Relaxed surfaces of MnTi2Cu2Zn2 (I4/mmm)

Miller indices refer to the conventional cell with roughly a = 3.0 Å, c = 21.2 Å. A slab's termination, or an adsorbate's site, needn't be the most stable one. Unless it was free, the lattice is the bulk crystal's, which may come from another functional.

A (001) slab with H added as an adsorbate (Cu16HMn8Ti16Zn16), relaxed in r2SCAN with the first 28 atoms held:
57
Lattice="6.0047 0 0 0 6.0047 0 0 0 33.8124" pbc="T T F"
Zn 1.501 1.501 6.115
Zn 4.504 1.501 6.115
Zn 1.501 4.504 6.115
Zn 4.504 4.504 6.115
Cu 0 0 7.397
Cu 3.002 0 7.397
Cu 0 3.002 7.397
Cu 3.002 3.002 7.397
Ti 1.501 1.501 9.06
Ti 4.504 1.501 9.06
Ti 1.501 4.504 9.06
Ti 4.504 4.504 9.06
Mn 0 0 10.461
Mn 3.002 0 10.461
Mn 0 3.002 10.461
Mn 3.002 3.002 10.461
Ti 1.501 1.501 11.864
Ti 4.504 1.501 11.864
Ti 1.501 4.504 11.864
Ti 4.504 4.504 11.864
Cu 0 0 13.477
Cu 3.002 0 13.477
Cu 0 3.002 13.477
Cu 3.002 3.002 13.477
Zn 1.501 1.501 14.836
Zn 4.504 1.501 14.836
Zn 1.501 4.504 14.836
Zn 4.504 4.504 14.836
Zn 3.002 0.004 16.449
Zn 3.002 2.998 16.449
Zn 0 0.001 16.454
Zn 0 3.001 16.454
Cu 1.503 1.501 17.807
Cu 4.501 1.501 17.807
Cu 1.506 4.504 17.792
Cu 4.499 4.504 17.792
Ti 0 3.005 19.394
Ti 3.002 3.004 19.402
Ti 0 6.002 19.394
Ti 3.002 6.003 19.402
Mn 1.501 1.501 20.802
Mn 4.504 1.501 20.802
Mn 1.503 4.504 20.814
Mn 4.501 4.504 20.814
Ti 3.002 0.02 22.231
Ti 0 3.032 22.192
Ti 3.002 2.982 22.231
Ti 0 5.975 22.192
Cu 1.404 1.501 23.737
Cu 4.601 1.501 23.737
Cu 1.65 4.504 23.906
Cu 4.354 4.504 23.906
Zn 0 3.109 25.046
Zn 0 5.898 25.046
Zn 3.002 0.183 25.186
Zn 3.002 2.819 25.186
H 3.002 1.501 26.339
